Relaxed structures from a DFT study of these cases:
- N on O's site with added H near the interface of amorphous SiO2 on amorphous InGaZnO4 (model 2)
- N on O's site near the interface of amorphous SiO2 on amorphous InGaZnO4 (model 2)

They can include metastable forms and reference structures, such as a clean host or a free molecule. Learned potentials proposed many of the starting structures, and made any amorphous part.

A periodic cell (Ga20In20NO149Si35Zn20, charge +3), relaxed in HSE06:
245
Lattice="11 0 0 0 11 0 0 0 26.7144" pbc="T T T"
In 0.019 8.989 0.027
O 6.999 1.434 0.137
In 8.415 5.767 0.112
O 3.525 9.009 0.1
Zn 9.051 1.11 0.202
Zn 10.749 3.485 0.585
O 7.247 3.931 0.559
O 6.714 6.888 0.742
Zn 5.898 0.132 0.904
O 6.792 9.441 0.919
O 9.77 10.488 0.963
Ga 2.57 10.468 1.072
Zn 2.71 7.513 1.201
O 9.765 7.748 1.248
Zn 2.39 2.505 1.719
O 9.577 2.362 1.787
O 3.987 6.21 1.753
O 1.497 9.113 1.805
O 4.261 10.955 1.777
O 1.045 4.019 2.008
O 1.667 0.792 2.139
O 9.098 5.284 2.087
In 8.515 9.147 2.2
Zn 10.743 6.521 2.331
Zn 10.603 0.652 2.393
In 7.924 3.387 2.555
In 5.762 6.604 2.603
O 1.509 6.774 2.987
O 3.486 3.25 3.075
In 2.856 5.191 3.19
O 6.645 1.945 3.333
O 7.491 7.582 3.447
Ga 4.594 10.18 3.437
O 8.961 10.697 3.5
Ga 1.703 8.532 3.613
In 0.063 3.474 3.73
O 6.784 5.02 3.663
Ga 8.524 5.934 3.805
O 3.587 8.672 3.769
O 6.372 10.107 3.828
Zn 4.862 2.306 4.007
Zn 1.951 0.724 4.217
O 0.179 1.525 4.231
Ga 7.421 0.582 4.323
O 9.179 3.99 4.36
O 10.077 6.704 4.405
O 3.898 0.537 4.476
O 4.452 6.162 4.501
O 0.99 9.896 4.643
O 1.545 4.543 5.069
Zn 6.931 8.606 5.137
Zn 10.109 10.97 5.1
Ga 5.795 5.079 5.341
Ga 3.756 7.611 5.524
O 8.629 1.238 5.592
O 4.654 3.55 5.629
O 1.834 7.671 5.632
Ga 2.815 3.486 6.023
In 0.319 6.212 5.988
O 5.053 8.899 6.045
O 2.371 1.694 6.23
O 6.698 6.7 6.171
O 8.354 9.49 6.157
O 6.161 0.922 6.26
In 9.006 3.135 6.323
O 7.109 4.205 6.455
Ga 1.166 9.371 6.49
In 4.356 10.96 6.467
O 10.974 10.824 6.889
O 9.643 5.216 6.984
Zn 7.832 0.302 7.212
Zn 6.124 2.656 7.227
O 3.978 6.61 7.205
Ga 0.869 1.359 7.295
O 10.84 2.862 7.328
Ga 7.853 5.784 7.291
O 2.742 9.85 7.298
Zn 5.6 7.656 7.561
O 0.006 8.312 7.647
Ga 9.207 8.844 7.599
O 2.817 3.922 7.811
O 8.02 2.168 8.109
Ga 2.943 5.681 8.349
O 1.099 6.019 8.296
O 8.555 7.292 8.339
Zn 10.945 4.428 8.411
O 4.485 0.596 8.585
Zn 3.28 2.273 8.748
O 8.408 10.079 8.807
O 1.612 1.196 8.984
O 5.532 3.118 9.035
O 7.015 5.545 9.044
O 5.457 8.72 9.102
In 3.6 9.711 9.174
Ga 0.638 7.657 9.358
Ga 8.588 2.652 9.752
Ga 8.655 6.19 9.85
O 2.497 7.877 9.792
O 9.381 4.387 9.911
Ga 5.642 4.711 9.901
O 3.863 5.455 10.041
O 10.001 1.561 10.136
Zn 9.794 10.669 10.06
In 7.067 9.149 10.246
In 5.358 1.448 10.343
Ga 0.77 2.007 10.363
O 1.247 3.804 10.492
O 0.091 9.243 10.461
O 10.477 6.705 10.602
O 3.615 2.495 10.71
O 7.912 7.321 11.14
O 3.375 10.516 11.072
O 7.413 2.198 11.186
Ga 2.958 4.11 11.299
Zn 10.858 4.863 11.278
Ga 3.419 7.188 11.29
O 6.036 10.73 11.357
O 8.63 9.951 11.596
O 5.962 4.828 11.74
In 1.485 10.081 11.764
O 0.912 1.115 11.947
O 5.113 7.839 11.873
In 9.641 8.194 12.198
O 2.58 5.83 12.29
In 7.581 0.502 12.558
O 2.624 8.415 12.606
Zn 7.042 3.525 12.674
In 6.622 6.572 12.687
In 4.437 9.699 12.665
O 10.703 3.995 13.021
O 3.187 3.471 13.082
O 0.194 9.215 13.401
In 1.782 1.985 13.524
O 8.215 4.952 13.481
O 10.445 6.553 13.508
Zn 1.331 7.179 13.455
O 6.34 2.042 13.723
O 7.999 7.84 13.738
Si 9.802 5.075 13.758
O 2.178 10.879 13.915
O 5.482 10.641 14.145
In 3.457 5.152 14.177
O 8.635 0.553 14.262
O 5.289 6.263 14.421
Si 0.997 10.019 14.603
Si 5.527 1.117 14.759
O 4.085 1.699 15.184
O 2.179 6.498 15.177
O 10.984 0.036 15.342
O 1.733 2.899 15.321
Si 8.115 8.02 15.329
Si 9.396 10.822 15.422
O 4.051 8.261 15.646
N 9.984 4.618 15.672
Si 5.302 7.247 15.742
O 1.501 8.956 15.697
O 9.048 9.269 15.664
O 10.219 3.472 15.883
O 6.612 8.15 15.901
Si 3.103 2.629 16.076
O 8.742 6.752 16.136
Si 2.551 7.814 16.09
O 6.339 1.103 16.238
O 3.9 4.108 16.183
O 8.931 0.52 16.853
O 5.136 6.272 17.016
Si 7.597 1.258 17.126
Si 9.379 5.708 17.143
O 2.89 2.017 17.513
Si 4.648 4.817 17.479
O 2.542 7.574 17.662
O 8.38 4.68 17.834
O 5.92 3.925 17.865
O 10.432 6.276 18.173
O 0.617 0.824 18.408
O 7.685 2.206 18.35
Si 7.312 3.777 18.645
O 3.645 4.857 18.703
Si 1.887 1.808 18.754
Si 2.549 7.959 19.238
O 1.312 3.229 19.251
O 9.833 9.786 19.282
O 2.969 9.487 19.49
Si 10.799 0.073 19.607
O 2.866 1.115 19.833
Si 10.811 6.594 19.767
O 1.082 7.563 19.763
O 3.593 7.064 20.055
O 7.331 4 20.202
Si 3.741 5.478 20.216
O 9.848 1.151 20.368
O 0.059 5.165 20.476
O 9.641 7.452 20.468
Si 2.548 10.681 20.512
Si 9.254 9.018 20.641
O 0.951 10.584 20.635
Si 1.188 4.003 20.673
O 5.184 5.261 20.823
O 2.572 4.76 21.042
O 7.665 9.082 20.963
Si 6.428 4.5 21.478
Si 9.345 0.609 21.828
O 0.92 2.866 21.777
O 9.805 10.007 21.844
O 7.728 0.552 21.901
O 3.209 10.65 21.946
Si 7.203 10.026 22.238
O 5.86 3.225 22.267
O 7.281 5.519 22.333
O 5.617 9.874 22.294
O 10.004 1.526 22.964
Si 4.394 10.625 23.022
Si 0.432 2.264 23.196
O 9.6 5.018 23.415
O 8.789 7.432 23.371
O 4.933 1.075 23.467
Si 8.248 5.913 23.566
Si 5.325 2.617 23.652
O 7.827 9.754 23.71
O 1.373 1.22 24.016
O 3.962 3.345 24.188
O 0.443 3.481 24.228
O 0.941 5.989 24.273
O 3.847 9.859 24.316
Si 8.855 8.689 24.391
Si 10.763 4.9 24.505
O 6.483 2.855 24.765
O 3.237 7.299 24.771
O 10.3 9.179 24.829
O 7.564 5.666 24.97
Si 4.001 8.621 25.329
Si 2.071 6.345 25.371
O 5.587 8.317 25.434
Si 1.224 1.245 25.646
Si 3.475 3.504 25.717
O 8.155 8.213 25.797
O 2.765 4.938 25.913
O 10.235 4.904 26.055
O 10.808 1.805 26.188
O 2.397 2.34 26.248
O 1.554 10.787 26.246
Si 6.382 2.899 26.384
Si 6.729 8.227 26.54
O 1.334 7.126 26.579
O 4.77 3.156 26.675

A periodic cell (Ga20In20O150Si35Zn20), relaxed in r2SCAN:
245
Lattice="11 0 0 0 11 0 0 0 26.7144" pbc="T T T"
O 7.015 1.421 0.137
In 8.417 5.768 0.101
In 0.019 8.995 0.068
Zn 9.057 1.117 0.226
O 3.531 9.013 0.154
O 7.272 3.923 0.535
Zn 10.742 3.485 0.619
O 6.721 6.887 0.762
O 6.811 9.46 0.921
Zn 5.925 0.164 0.993
O 9.77 10.502 0.992
Ga 2.569 10.483 1.107
Zn 2.688 7.516 1.245
O 9.756 7.758 1.293
Zn 2.382 2.52 1.715
O 3.983 6.202 1.722
O 9.56 2.363 1.787
O 1.467 9.138 1.823
O 4.261 10.994 1.803
O 1.037 4.033 2.025
O 9.091 5.29 2.103
O 1.657 0.816 2.156
In 8.509 9.176 2.263
Zn 10.589 0.682 2.443
Zn 10.728 6.511 2.365
In 7.912 3.394 2.576
In 5.747 6.617 2.62
O 3.556 3.282 2.972
O 1.51 6.791 2.954
In 2.862 5.199 3.213
O 6.623 1.943 3.342
O 7.496 7.59 3.479
Ga 4.589 10.204 3.471
O 8.962 10.757 3.534
Ga 1.66 8.544 3.646
O 6.773 5.02 3.674
O 3.561 8.699 3.733
In 0.086 3.546 3.805
O 6.387 10.127 3.786
Ga 8.518 5.93 3.852
Zn 4.842 2.344 4.024
O 0.181 1.57 4.248
Zn 1.946 0.773 4.261
Ga 7.387 0.614 4.409
O 9.161 4.006 4.39
O 10.098 6.679 4.437
O 3.889 0.572 4.492
O 4.467 6.211 4.461
O 0.951 9.953 4.644
O 1.569 4.588 5.082
Zn 6.91 8.624 5.145
Zn 10.109 0.011 5.151
Ga 5.76 5.095 5.367
Ga 3.739 7.658 5.496
O 8.649 1.267 5.636
O 4.594 3.59 5.602
O 1.817 7.719 5.576
O 5.049 8.954 5.996
Ga 2.79 3.55 6.128
In 0.275 6.283 6.134
O 8.365 9.487 6.105
O 6.188 0.934 6.242
O 6.691 6.693 6.193
O 2.396 1.727 6.271
In 9.033 3.179 6.382
In 4.322 0.04 6.523
O 7.058 4.191 6.456
Ga 1.126 9.409 6.496
O 10.998 10.887 6.943
O 9.577 5.229 7.089
O 3.981 6.608 7.093
Zn 7.86 0.338 7.275
Zn 6.16 2.648 7.312
O 10.922 2.94 7.316
O 2.721 9.841 7.29
Ga 0.915 1.406 7.394
Ga 7.769 5.737 7.389
Zn 5.575 7.678 7.518
O 10.926 8.253 7.52
Ga 9.113 8.797 7.593
O 2.807 4.032 7.891
O 8.064 2.231 8.101
O 1.077 6.028 8.24
Ga 2.993 5.841 8.419
O 8.397 7.309 8.416
O 4.476 0.587 8.606
Zn 10.993 4.415 8.551
O 8.377 10.084 8.768
Zn 3.371 2.429 8.863
O 5.422 3.074 9.039
O 1.691 1.347 9.065
O 5.447 8.684 9.063
O 7.133 5.295 9.159
In 3.585 9.68 9.188
Ga 0.671 7.697 9.321
O 2.588 7.694 9.59
Ga 8.603 2.645 9.796
Ga 8.712 6.127 9.895
O 9.509 4.348 10.031
O 4.085 5.585 9.961
Zn 9.827 10.597 10.005
O 10.026 1.509 10.082
Ga 5.685 4.572 10.098
O 0.374 9.415 10.15
In 7.045 8.996 10.292
In 5.344 1.365 10.451
Ga 0.75 1.995 10.482
O 10.486 6.804 10.536
O 1.164 3.816 10.712
O 3.67 2.545 10.842
O 7.352 2.064 11.005
O 3.425 10.523 11.058
Ga 3.603 7.046 11.178
O 7.909 7.185 11.194
O 6.045 10.578 11.347
O 8.714 9.794 11.496
Ga 2.837 3.921 11.622
Zn 10.789 4.898 11.561
In 1.517 10.1 11.764
O 5.946 4.628 11.95
O 5.22 7.804 11.867
O 0.906 1.115 12.074
O 2.809 5.699 12.288
In 9.591 8.049 12.315
O 2.614 8.245 12.327
In 7.611 0.47 12.4
In 4.359 9.613 12.739
In 6.67 6.441 12.758
O 10.6 6.246 13.214
Zn 1.415 7.078 13.33
O 2.735 3.38 13.394
O 10.589 3.736 13.384
O 8.299 5.042 13.375
O 0.233 8.995 13.37
O 6.134 1.756 13.451
Zn 7.049 3.482 13.486
O 9.106 0.793 13.666
In 0.978 2.186 13.818
O 8.078 7.801 13.836
O 2.346 10.483 13.798
Si 9.784 4.993 14.049
O 5.49 10.4 14.222
In 3.496 5.076 14.263
O 5.287 6.255 14.429
Si 1.063 9.864 14.53
Si 5.557 0.922 14.755
O 0.116 0.075 15.044
Si 9.472 0.181 15.091
O 2.159 6.482 15.13
O 4.121 1.535 15.221
O 7.62 3.327 15.349
Si 8.107 8.292 15.386
O 8.779 9.753 15.419
O 3.987 8.258 15.603
O 1.616 2.531 15.679
O 9.954 5.145 15.662
Si 5.271 7.271 15.73
O 1.393 8.898 15.778
O 6.57 8.175 15.897
O 6.563 1.025 16.029
Si 3.136 2.427 16.113
Si 2.504 7.774 16.085
O 9.168 1.239 16.242
O 3.859 3.996 16.165
Si 7.779 2.093 16.338
O 8.941 7.366 16.405
Si 9.405 5.933 16.99
O 5 6.266 16.966
Si 4.585 4.786 17.448
O 3.114 1.948 17.642
O 2.546 7.539 17.663
O 8.216 5.171 17.781
O 7.886 2.526 17.913
O 5.859 4.004 17.949
O 10.538 6.22 18.118
O 0.724 0.765 18.414
Si 7.393 3.945 18.458
O 3.545 4.864 18.658
Si 1.991 1.764 18.778
Si 2.561 7.919 19.237
O 1.366 3.173 19.256
O 9.864 9.767 19.271
O 2.981 9.453 19.501
Si 10.842 0.049 19.584
Si 10.828 6.548 19.688
O 1.104 7.53 19.792
O 2.882 1.086 19.954
O 7.423 4.001 20.079
O 3.623 7.038 20.061
Si 3.755 5.439 20.17
O 9.904 1.126 20.372
O 9.658 7.413 20.426
O 0.088 5.137 20.464
Si 2.553 10.623 20.547
Si 1.218 3.981 20.65
Si 9.276 8.977 20.61
O 5.216 5.194 20.74
O 0.954 10.528 20.659
O 2.608 4.727 21.048
O 7.686 9.038 20.976
Si 6.51 4.46 21.342
Si 9.382 0.574 21.814
O 0.94 2.858 21.782
O 9.812 9.96 21.846
O 7.76 0.523 21.92
O 3.199 10.526 21.997
O 5.943 3.215 22.216
Si 7.235 9.994 22.24
O 7.319 5.486 22.269
O 5.644 9.849 22.333
O 10.032 1.489 22.971
Si 4.412 10.612 23.035
Si 0.453 2.247 23.188
O 4.923 1.096 23.4
O 9.612 4.969 23.414
O 8.822 7.389 23.38
Si 8.253 5.868 23.53
Si 5.367 2.628 23.591
O 7.841 9.712 23.728
O 1.395 1.203 24.021
O 4.01 3.368 24.16
O 0.473 3.463 24.238
O 0.942 5.989 24.288
Si 8.876 8.65 24.397
O 3.899 9.912 24.39
Si 10.777 4.878 24.506
O 6.514 2.82 24.737
O 3.221 7.341 24.795
O 7.558 5.627 24.94
O 10.317 9.152 24.85
Si 2.072 6.354 25.388
Si 4.01 8.644 25.375
O 5.591 8.302 25.464
Si 1.24 1.246 25.651
Si 3.503 3.507 25.691
O 8.17 8.166 25.808
O 2.788 4.942 25.896
O 10.243 4.887 26.061
O 10.823 1.806 26.205
O 2.42 2.345 26.232
O 1.569 10.787 26.261
Si 6.407 2.888 26.357
O 4.799 3.157 26.648
O 1.326 7.116 26.605
Si 6.745 8.231 26.562

A periodic cell (Ga20HIn20NO149Si35Zn20, charge +3, net moment 1 μB), relaxed in r2SCAN:
246
Lattice="11 0 0 0 11 0 0 0 26.7144" pbc="T T T"
O 4.727 3.204 0.001
In 8.371 5.842 0.105
In 0.013 9.036 0.072
O 3.473 9.093 0.087
Zn 9.008 1.221 0.237
O 6.981 1.512 0.196
Zn 10.71 3.56 0.606
O 7.206 4.01 0.593
O 6.632 6.949 0.741
Zn 5.854 0.213 0.916
O 6.741 9.517 0.919
Ga 2.537 10.519 1.095
O 9.724 10.595 1.05
Zn 2.68 7.57 1.204
O 9.72 7.846 1.292
Zn 2.329 2.541 1.701
O 3.921 6.225 1.712
O 4.22 0.045 1.797
O 9.561 2.427 1.836
O 1.466 9.168 1.831
O 1.015 4.071 2.017
O 9.078 5.36 2.095
O 1.6 0.838 2.185
In 8.416 9.2 2.251
Zn 10.693 6.591 2.356
Zn 10.553 0.703 2.487
In 7.88 3.445 2.579
In 5.69 6.641 2.595
O 3.439 3.27 3.045
O 1.464 6.827 2.972
In 2.788 5.219 3.173
O 6.598 2.011 3.396
O 7.443 7.631 3.446
Ga 4.598 10.227 3.437
O 9.015 10.786 3.508
O 6.746 5.063 3.645
Ga 1.686 8.57 3.64
O 3.595 8.708 3.718
In 0.029 3.546 3.757
Ga 8.485 5.988 3.827
O 6.407 10.18 3.793
Zn 4.794 2.361 3.996
O 0.118 1.557 4.227
Zn 1.925 0.795 4.289
O 9.134 4.053 4.388
O 10.042 6.763 4.428
O 3.888 0.57 4.496
Ga 7.294 0.692 4.489
O 4.421 6.189 4.462
O 0.95 9.965 4.649
O 1.519 4.594 5.067
Zn 6.923 8.647 5.127
Zn 10.037 10.93 5.197
Ga 5.743 5.099 5.323
Ga 3.76 7.643 5.501
O 8.64 1.275 5.648
O 4.597 3.569 5.632
O 1.858 7.733 5.573
In 0.289 6.305 6.043
O 5.061 8.948 5.999
O 8.426 9.535 6.032
Ga 2.759 3.542 6.072
O 6.69 6.737 6.109
O 2.313 1.73 6.219
O 6.191 0.93 6.255
In 8.993 3.216 6.365
O 7.05 4.224 6.416
Ga 1.147 9.427 6.479
In 4.332 10.983 6.492
O 10.977 10.897 6.937
O 9.592 5.293 7.043
O 4.03 6.605 7.148
Zn 6.084 2.701 7.219
Zn 7.867 0.424 7.334
O 10.845 2.969 7.324
Ga 7.81 5.827 7.268
O 2.726 9.834 7.308
Ga 0.848 1.449 7.371
Zn 5.629 7.699 7.517
O 10.942 8.271 7.458
Ga 9.153 8.861 7.549
O 2.782 3.977 7.855
O 8.028 2.287 8.152
O 1.099 6.052 8.176
Ga 2.955 5.775 8.356
O 8.355 7.41 8.355
Zn 10.907 4.501 8.491
O 4.439 0.565 8.569
Zn 3.306 2.335 8.814
O 8.445 10.15 8.751
O 5.338 3.052 8.983
O 7.152 5.373 8.988
O 5.524 8.747 9.044
O 1.576 1.419 9.057
Ga 0.7 7.739 9.225
In 3.618 9.631 9.187
O 2.621 7.697 9.661
Ga 8.603 2.719 9.84
Ga 5.702 4.652 9.8
Ga 8.72 6.188 9.824
O 9.517 4.408 10.027
O 3.921 5.402 9.997
O 0.483 9.485 10.018
Zn 9.921 10.643 9.972
In 5.367 1.283 10.344
O 9.976 1.564 10.303
O 10.472 6.88 10.334
In 7.153 9.01 10.258
Ga 0.738 2.104 10.539
O 3.577 2.352 10.881
O 1.263 3.877 10.874
O 7.283 2.157 11.067
O 3.538 10.52 11.079
O 7.946 7.198 11.181
Ga 3.147 4.14 11.334
Ga 3.54 7.097 11.265
O 6.175 10.596 11.379
Zn 10.979 5.17 11.524
O 8.828 9.812 11.5
O 6.049 4.836 11.569
In 1.568 10.08 11.686
O 5.231 7.775 11.806
O 1.123 1.139 12.036
O 2.744 5.731 12.33
In 9.682 8.042 12.317
In 7.786 0.514 12.394
O 2.701 8.34 12.461
In 4.525 9.581 12.723
Zn 6.231 3.392 12.768
In 6.675 6.455 12.754
O 4.089 3.536 12.998
O 10.762 6.378 12.979
In 2.741 1.807 13.133
O 0.34 9.259 13.309
Zn 1.437 7.156 13.424
O 6.323 1.697 13.597
H 9.96 2.377 13.6
O 9.943 3.361 13.561
O 7.649 4.731 13.714
O 8.166 7.616 13.824
O 2.493 10.738 13.811
O 9.127 0.79 13.871
In 3.47 5.071 14.268
O 5.524 10.382 14.31
O 5.259 6.336 14.405
Si 8.813 4.011 14.523
Si 1.188 10.036 14.515
O 2.166 3.133 14.739
Si 5.645 0.887 14.847
Si 9.605 0.034 15.205
O 0.221 0.094 15.231
O 4.159 1.548 15.163
O 2.226 6.498 15.19
Si 8.193 8.159 15.347
O 8.996 9.537 15.302
O 8.148 3.036 15.611
O 1.574 8.955 15.64
N 9.68 4.996 15.768
Si 5.357 7.258 15.76
O 4.093 8.259 15.779
Si 3.175 2.638 15.896
O 6.667 8.171 15.86
Si 2.577 7.803 16.131
O 6.516 1.094 16.205
O 4.077 4.013 16.19
O 8.951 7.222 16.448
O 9.123 0.778 16.548
Si 7.908 1.805 16.651
O 5.253 6.222 17.004
O 2.48 2.09 17.193
Si 9.382 5.932 17.286
Si 4.749 4.778 17.497
O 2.459 7.586 17.709
O 5.953 3.883 18.018
O 8.252 5.069 18.01
O 7.981 2.401 18.144
O 10.554 6.269 18.3
O 0.46 0.853 18.359
Si 1.741 1.839 18.6
O 3.63 4.862 18.627
Si 7.426 3.816 18.67
O 1.248 3.243 19.23
Si 2.564 7.959 19.288
O 9.809 9.774 19.346
O 2.842 1.124 19.548
O 3.004 9.484 19.541
Si 10.733 0.104 19.606
Si 10.866 6.607 19.89
O 1.131 7.592 19.924
O 3.639 7.036 20.04
Si 3.784 5.441 20.15
O 7.438 3.895 20.265
O 9.804 1.169 20.411
Si 2.554 10.777 20.413
O 0.115 5.178 20.614
O 9.672 7.454 20.58
O 0.958 10.677 20.593
Si 1.224 3.984 20.676
O 5.252 5.2 20.701
Si 9.255 9.019 20.716
O 2.647 4.693 21.004
O 7.664 9.07 21.049
Si 6.47 4.473 21.446
O 0.976 2.832 21.783
O 3.236 10.913 21.85
Si 9.325 0.63 21.87
O 9.807 10.03 21.916
O 7.706 0.567 21.975
O 5.842 3.256 22.299
O 7.256 5.549 22.323
O 5.565 9.915 22.304
Si 7.158 10.045 22.273
O 9.991 1.566 22.999
Si 4.343 10.707 22.991
Si 0.434 2.283 23.198
O 9.556 5.011 23.427
O 8.811 7.447 23.431
O 4.93 1.102 23.561
Si 8.216 5.93 23.564
Si 5.305 2.66 23.681
O 7.747 9.753 23.766
O 1.351 1.235 24.055
O 3.929 3.381 24.221
O 0.455 3.518 24.227
O 3.718 9.88 24.228
O 0.89 6.043 24.292
Si 8.807 8.72 24.429
Si 10.734 4.921 24.503
O 6.457 2.918 24.805
O 3.201 7.331 24.813
O 10.225 9.287 24.906
O 7.508 5.693 24.968
Si 3.938 8.697 25.301
Si 2.021 6.383 25.396
O 5.537 8.436 25.42
Si 1.166 1.285 25.672
Si 3.43 3.542 25.744
O 8.113 8.219 25.838
O 2.694 4.965 25.945
O 10.197 4.94 26.06
O 10.752 1.867 26.215
O 2.355 2.363 26.289
O 1.468 10.826 26.301
Si 6.343 2.973 26.416
Si 6.663 8.293 26.541
O 1.281 7.174 26.607

A periodic cell (Ga20HIn20NO149Si35Zn20, charge +4), relaxed in r2SCAN:
246
Lattice="11 0 0 0 11 0 0 0 26.7144" pbc="T T T"
O 4.714 3.208 0.011
In 8.355 5.823 0.089
O 3.477 9.039 0.137
In 10.999 9.052 0.074
Zn 8.998 1.212 0.22
O 6.978 1.508 0.185
Zn 10.714 3.558 0.593
O 7.202 4 0.578
O 6.633 6.929 0.755
Zn 5.859 0.197 0.889
O 6.757 9.507 0.907
Ga 2.554 10.499 1.103
O 9.724 10.6 1.06
Zn 2.645 7.548 1.228
O 9.72 7.878 1.324
Zn 2.333 2.528 1.688
O 3.916 6.211 1.708
O 4.234 0.037 1.79
O 9.563 2.435 1.834
O 1.454 9.173 1.847
O 1.032 4.06 2.003
O 9.092 5.367 2.082
O 1.63 0.822 2.213
Zn 10.695 6.607 2.349
In 8.407 9.222 2.277
Zn 10.538 0.719 2.478
In 7.875 3.446 2.567
In 5.688 6.636 2.6
O 1.483 6.838 2.935
O 3.429 3.236 3.054
In 2.797 5.203 3.172
O 6.616 2.002 3.393
Ga 4.618 10.217 3.43
O 7.451 7.623 3.452
O 9.015 10.809 3.536
O 6.756 5.057 3.637
In 0.034 3.564 3.746
Ga 1.69 8.58 3.656
O 3.602 8.706 3.708
Ga 8.496 5.988 3.82
O 6.427 10.166 3.774
Zn 4.813 2.343 3.994
O 0.131 1.569 4.206
Zn 1.948 0.829 4.298
O 9.14 4.058 4.377
O 4.434 6.183 4.45
O 10.07 6.752 4.41
O 3.908 0.553 4.503
Ga 7.341 0.677 4.463
O 0.955 9.986 4.659
O 1.534 4.619 5.038
Zn 6.944 8.632 5.131
Zn 10.066 10.92 5.191
Ga 5.762 5.095 5.321
Ga 3.773 7.64 5.487
O 1.866 7.744 5.549
O 4.612 3.568 5.601
O 8.682 1.272 5.651
Ga 2.777 3.563 6.037
O 5.088 8.937 5.984
O 8.45 9.522 6.026
O 2.286 1.763 6.138
In 0.294 6.319 6.057
O 6.7 6.726 6.115
O 6.239 0.927 6.231
In 9.024 3.232 6.356
O 7.067 4.22 6.418
Ga 1.173 9.439 6.489
In 4.396 10.957 6.496
O 10.995 10.915 6.928
O 9.603 5.302 7.047
O 4.037 6.608 7.124
Zn 6.135 2.685 7.237
Zn 7.901 0.41 7.324
Ga 0.87 1.472 7.348
O 10.872 2.993 7.32
Ga 7.812 5.816 7.286
O 2.758 9.845 7.3
O 10.964 8.275 7.449
Zn 5.632 7.69 7.521
Ga 9.169 8.847 7.545
O 2.82 3.982 7.819
O 8.053 2.283 8.119
O 1.131 6.063 8.169
Ga 2.985 5.778 8.349
O 8.366 7.404 8.353
Zn 10.956 4.506 8.513
O 4.502 0.573 8.559
O 8.467 10.142 8.739
Zn 3.381 2.371 8.789
O 1.666 1.419 8.995
O 5.406 3.052 8.996
O 7.16 5.371 9.019
O 5.528 8.735 9.048
Ga 0.732 7.746 9.228
In 3.638 9.669 9.199
O 2.652 7.729 9.654
Ga 8.676 2.708 9.791
Ga 5.703 4.661 9.839
Ga 8.752 6.191 9.819
O 9.539 4.412 10.015
O 3.941 5.421 9.981
O 0.525 9.496 9.992
Zn 9.953 10.637 9.959
O 10.062 1.561 10.17
In 7.172 9.015 10.238
O 10.497 6.889 10.331
In 5.352 1.294 10.408
Ga 0.81 2.094 10.476
O 3.599 2.41 10.801
O 1.258 3.895 10.784
O 7.396 2.154 11.052
O 3.582 10.553 11.102
O 7.96 7.2 11.166
Ga 3.107 4.152 11.338
Ga 3.57 7.137 11.254
O 6.201 10.595 11.356
Zn 10.988 5.156 11.529
O 8.861 9.812 11.48
O 5.963 4.826 11.646
In 1.595 10.061 11.68
O 5.25 7.804 11.851
O 1.127 1.108 11.969
O 2.749 5.792 12.293
In 9.687 8.036 12.319
In 7.78 0.453 12.412
O 2.726 8.37 12.462
Zn 6.765 3.396 12.584
In 6.711 6.472 12.739
In 4.539 9.611 12.787
O 3.755 3.515 13.025
O 10.739 6.356 12.992
In 2.625 1.768 13.207
O 0.337 9.216 13.297
O 6.196 1.807 13.405
O 8.082 4.693 13.401
Zn 1.433 7.153 13.389
O 10.469 3.515 13.574
O 8.139 7.692 13.811
O 2.46 10.717 13.821
O 8.906 0.801 14.005
H 0.232 3.254 14.143
In 3.545 5.138 14.235
O 5.585 10.523 14.31
Si 9.248 4.205 14.367
O 5.396 6.236 14.433
Si 1.149 10.013 14.515
Si 5.65 1.073 14.753
O 1.885 2.872 14.856
O 2.245 6.507 15.137
O 0.154 0.073 15.182
O 4.144 1.624 15.165
Si 9.538 0.035 15.257
Si 8.234 8.111 15.383
O 8.975 9.529 15.445
O 4.141 8.221 15.645
O 1.593 8.96 15.642
O 8.468 3.371 15.679
Si 5.393 7.2 15.78
Si 3.042 2.589 15.932
O 6.632 1.488 15.994
N 9.608 4.519 16.008
O 6.718 8.072 15.951
Si 2.62 7.807 16.079
O 3.843 4.046 16.178
O 9.066 7.071 16.296
O 9.151 0.876 16.587
Si 8.023 1.989 16.633
O 5.124 6.178 17.001
Si 9.191 5.764 17.226
O 2.545 2.011 17.305
Si 4.569 4.752 17.503
O 2.565 7.587 17.655
O 5.739 3.79 18.009
O 7.864 5.237 17.956
O 7.982 2.583 18.106
O 10.32 6.046 18.319
O 0.437 0.813 18.406
Si 7.225 3.906 18.643
Si 1.716 1.802 18.671
O 3.495 4.894 18.665
Si 2.468 7.94 19.241
O 1.203 3.217 19.255
O 9.739 9.754 19.364
O 2.888 9.465 19.529
Si 10.678 0.07 19.639
O 2.777 1.102 19.674
O 0.976 7.553 19.693
Si 10.74 6.534 19.826
O 3.465 7.036 20.116
O 7.3 3.925 20.234
Si 3.673 5.45 20.196
O 9.743 1.134 20.443
Si 2.471 10.72 20.468
O 0.078 5.17 20.644
O 9.598 7.414 20.575
Si 1.163 3.96 20.699
O 5.158 5.259 20.729
Si 9.189 8.977 20.722
O 0.875 10.629 20.653
O 2.592 4.639 21.064
O 7.598 9.036 21.071
Si 6.377 4.504 21.441
O 0.897 2.799 21.795
Si 9.275 0.586 21.901
O 9.735 9.979 21.94
O 3.153 10.789 21.91
O 7.655 0.535 22.02
O 5.772 3.281 22.298
O 7.216 5.553 22.308
Si 7.109 10.01 22.299
O 5.518 9.882 22.355
O 9.953 1.504 23.041
Si 4.293 10.68 23.025
Si 0.387 2.245 23.212
O 9.523 4.982 23.425
O 8.804 7.421 23.433
O 4.859 1.107 23.535
Si 8.191 5.912 23.534
Si 5.252 2.657 23.67
O 7.699 9.706 23.797
O 1.333 1.216 24.069
O 3.891 3.388 24.233
O 0.411 3.486 24.242
O 0.866 6.021 24.299
O 3.712 9.893 24.316
Si 8.791 8.696 24.429
Si 10.709 4.899 24.495
O 6.416 2.901 24.792
O 3.177 7.318 24.832
O 7.475 5.672 24.946
O 10.203 9.279 24.908
Si 3.932 8.668 25.332
Si 1.99 6.371 25.405
O 5.529 8.396 25.441
Si 1.166 1.27 25.682
Si 3.412 3.544 25.758
O 8.118 8.155 25.843
O 2.659 4.957 25.973
O 10.168 4.929 26.055
O 10.757 1.848 26.242
O 2.349 2.351 26.306
O 1.475 10.813 26.321
Si 6.326 2.965 26.403
Si 6.668 8.269 26.548
O 1.25 7.173 26.615
